Relaxed structures: K3Sb2

Films of K3Sb2 with (110) faces were cut to different thicknesses. Each has the bulk's composition, and bare surfaces. The in-plane lattice was held at the bulk's, and all atoms relaxed.

K3Sb2 (C2/c), relaxed in PBEsol:
{"group": "C2/c", "cell": {"a": 9.135, "b": 9.441, "c": 9.123, "beta": 105.5}, "sites": [["K", "4e", 0, 0.1595, 0.75], ["K", "8f", 0.2082, 0.4508, 0.4849], ["Sb", "8f", 0.099, 0.2167, 0.1569]]}

K3Sb2 (C2/c), relaxed in r2SCAN+rVV10:
{"group": "C2/c", "cell": {"a": 9.175, "b": 9.435, "c": 9.196, "beta": 105.87}, "sites": [["K", "4e", 0, 0.1593, 0.75], ["K", "8f", 0.2096, 0.4519, 0.4856], ["Sb", "8f", 0.0982, 0.218, 0.1576]]}

The (110) surface of K3Sb2 (C2/c), 6.4 Å film, relaxed in r2SCAN:
10
Lattice="9.2609 -0.0181 0 -1.2515 6.5264 0 0 0 17.3913" pbc="T T F"
K 4.87 1.706 6.636
K 0.737 3.062 6.902
K 6.671 5.548 7.508
Sb 0.747 6.491 7.465
Sb 3.151 5.121 8.308
Sb 7.334 2.292 9.084
Sb 0.477 0.94 9.927
K 3.814 1.864 9.884
K 0.487 4.369 10.489
K 5.615 5.707 10.756

The (110) surface of K3Sb2 (C2/c), 6.4 Å film, relaxed in PBEsol:
10
Lattice="9.1231 -0.0002 0 -1.2203 6.4542 0 0 0 17.3913" pbc="T T F"
K 4.777 1.738 6.646
K 0.723 3.035 6.912
K 6.574 5.524 7.471
Sb 0.748 6.424 7.482
Sb 3.142 5.067 8.317
Sb 7.202 2.287 9.074
Sb 0.472 0.93 9.909
K 3.77 1.83 9.92
K 0.497 4.319 10.479
K 5.566 5.615 10.745

The (110) surface of K3Sb2 (C2/c), 6.4 Å film, relaxed in r2SCAN+rVV10:
10
Lattice="9.1944 -0.0182 0 -1.2426 6.4627 0 0 0 17.3913" pbc="T T F"
K 4.81 1.751 6.647
K 0.702 3.029 6.895
K 6.607 5.518 7.497
Sb 0.738 6.431 7.464
Sb 3.14 5.06 8.283
Sb 7.269 2.281 9.109
Sb 0.477 0.928 9.927
K 3.803 1.822 9.894
K 0.513 4.329 10.497
K 5.6 5.589 10.744

The (110) surface of K3Sb2 (C2/c), 12.9 Å film, relaxed in r2SCAN:
20
Lattice="9.2609 -0.0181 0 -1.2515 6.5264 0 0 0 23.8297" pbc="T T F"
K 4.942 1.915 6.473
Sb 1.058 6.244 6.977
K 0.671 2.776 7.16
Sb 3.363 4.989 7.844
K 6.878 5.852 7.825
Sb 7.037 2.561 9.334
K 3.541 1.668 9.851
K 0.525 4.886 10.333
Sb 0.001 1.396 10.64
K 5.153 5.577 10.92
K 6.57 2.288 12.909
Sb 2.461 6.487 13.19
K 1.937 2.998 13.496
K -1.079 6.215 13.978
Sb 4.686 5.304 14.495
K 4.845 2.013 16.005
Sb 8.359 2.877 15.985
K 1.791 5.107 16.669
Sb 1.404 1.639 16.852
K 6.781 5.951 17.356

The (110) surface of K3Sb2 (C2/c), 12.9 Å film, relaxed in PBEsol:
20
Lattice="9.1231 -0.0002 0 -1.2203 6.4542 0 0 0 23.8297" pbc="T T F"
K 4.86 1.902 6.525
Sb 1.036 6.208 7.086
K 0.658 2.774 7.188
K 6.774 5.796 7.835
Sb 3.335 4.935 7.927
Sb 6.923 2.545 9.338
K 3.498 1.666 9.893
K 0.527 4.811 10.367
Sb 0.02 1.351 10.62
K 5.089 5.521 10.946
K 6.474 2.283 12.883
Sb 2.42 6.452 13.21
K 1.913 2.993 13.463
K -1.058 6.137 13.937
Sb 4.641 5.259 14.492
Sb 8.228 2.869 15.903
K 4.789 2.008 15.995
K 1.782 5.029 16.641
Sb 1.404 1.595 16.744
K 6.703 5.901 17.305

The (110) surface of K3Sb2 (C2/c), 12.9 Å film, relaxed in r2SCAN+rVV10:
20
Lattice="9.1944 -0.0182 0 -1.2426 6.4627 0 0 0 23.8297" pbc="T T F"
K 4.914 1.907 6.492
Sb 1.045 6.195 7.019
K 0.65 2.75 7.18
K 6.824 5.796 7.846
Sb 3.341 4.938 7.889
Sb 6.98 2.536 9.354
K 3.518 1.663 9.868
K 0.531 4.836 10.353
Sb 0.007 1.375 10.654
K 5.124 5.516 10.928
K 6.515 2.272 12.902
Sb 2.437 6.431 13.176
K 1.913 2.97 13.476
K -1.074 6.144 13.962
Sb 4.659 5.252 14.476
Sb 8.297 2.85 15.94
K 4.815 1.992 15.984
K 1.794 5.057 16.649
Sb 1.399 1.612 16.811
K 6.724 5.881 17.338

The (110) surface of K3Sb2 (C2/c), 19.3 Å film, relaxed in r2SCAN:
30
Lattice="9.2609 -0.0181 0 -1.2515 6.5264 0 0 0 30.268" pbc="T T F"
K 4.273 2.281 6.623
K 0.153 3.392 6.831
Sb 1.492 0.336 7.473
K 6.175 5.952 7.569
Sb 2.702 5.487 7.822
Sb 6.896 2.61 9.16
Sb -0.032 1.266 10.067
K 3.466 1.863 10.067
K 0.337 4.78 10.46
K 4.972 5.656 10.789
K 6.53 2.306 12.857
Sb 2.396 6.47 13.078
K 1.936 2.992 13.748
K -1.103 6.337 14.204
Sb 4.687 5.306 14.332
Sb 8.274 3.012 15.936
K 4.803 1.999 16.064
K 1.764 5.344 16.52
Sb 1.303 1.865 17.19
K 6.431 6.012 17.411
K 7.988 2.661 19.479
K 3.363 3.555 19.808
Sb 4.983 0.543 20.201
K 0.234 6.472 20.201
Sb 6.065 5.707 21.108
Sb 0.997 2.849 22.446
K 6.786 2.366 22.699
Sb 3.459 1.473 22.795
K 3.546 4.944 23.437
K -0.574 6.055 23.645

The (110) surface of K3Sb2 (C2/c), 19.3 Å film, relaxed in PBEsol:
30
Lattice="9.1231 -0.0002 0 -1.2203 6.4542 0 0 0 30.268" pbc="T T F"
K 4.222 2.228 6.695
K 0.158 3.344 6.907
Sb 1.467 0.322 7.573
K 6.095 5.879 7.61
Sb 2.693 5.399 7.925
Sb 6.786 2.57 9.203
Sb -0.028 1.206 10.131
K 3.421 1.839 10.126
K 0.346 4.687 10.523
K 4.914 5.572 10.844
K 6.436 2.292 12.869
Sb 2.368 6.409 13.105
K 1.918 2.967 13.759
K -1.075 6.268 14.191
Sb 4.646 5.25 14.365
Sb 8.138 3.003 15.903
K 4.735 1.986 16.077
K 1.743 5.286 16.509
Sb 1.292 1.844 17.163
K 6.348 5.961 17.399
K 7.869 2.681 19.424
K 3.315 3.566 19.745
Sb 4.909 0.593 20.137
K 0.24 6.415 20.142
Sb 5.998 5.683 21.065
Sb 0.967 2.855 22.343
Sb 3.414 1.477 22.695
K 6.689 2.374 22.658
K 3.502 4.91 23.361
K -0.561 6.026 23.573

The (110) surface of K3Sb2 (C2/c), 19.3 Å film, relaxed in r2SCAN+rVV10:
30
Lattice="9.1944 -0.0182 0 -1.2426 6.4627 0 0 0 30.268" pbc="T T F"
K 4.266 2.276 6.716
K 0.154 3.38 6.91
Sb 1.496 0.358 7.598
K 6.144 5.91 7.66
Sb 2.702 5.434 7.94
Sb 6.856 2.613 9.241
K 3.449 1.919 10.144
Sb -0.024 1.271 10.183
K 0.341 4.75 10.553
K 4.955 5.614 10.839
K 6.483 2.288 12.886
Sb 2.384 6.417 13.106
K 1.91 2.961 13.747
K -1.095 6.289 14.189
Sb 4.66 5.238 14.35
Sb 8.207 2.998 15.918
K 4.768 1.965 16.079
K 1.763 5.293 16.522
Sb 1.289 1.837 17.162
K 6.384 5.948 17.382
K 7.912 2.622 19.429
K 3.332 3.505 19.715
Sb 4.939 0.521 20.085
K 0.224 6.336 20.124
Sb 6.012 5.623 21.027
Sb 0.97 2.821 22.329
K 6.723 2.326 22.608
Sb 3.42 1.434 22.67
K 3.518 4.875 23.358
K -0.594 5.978 23.552
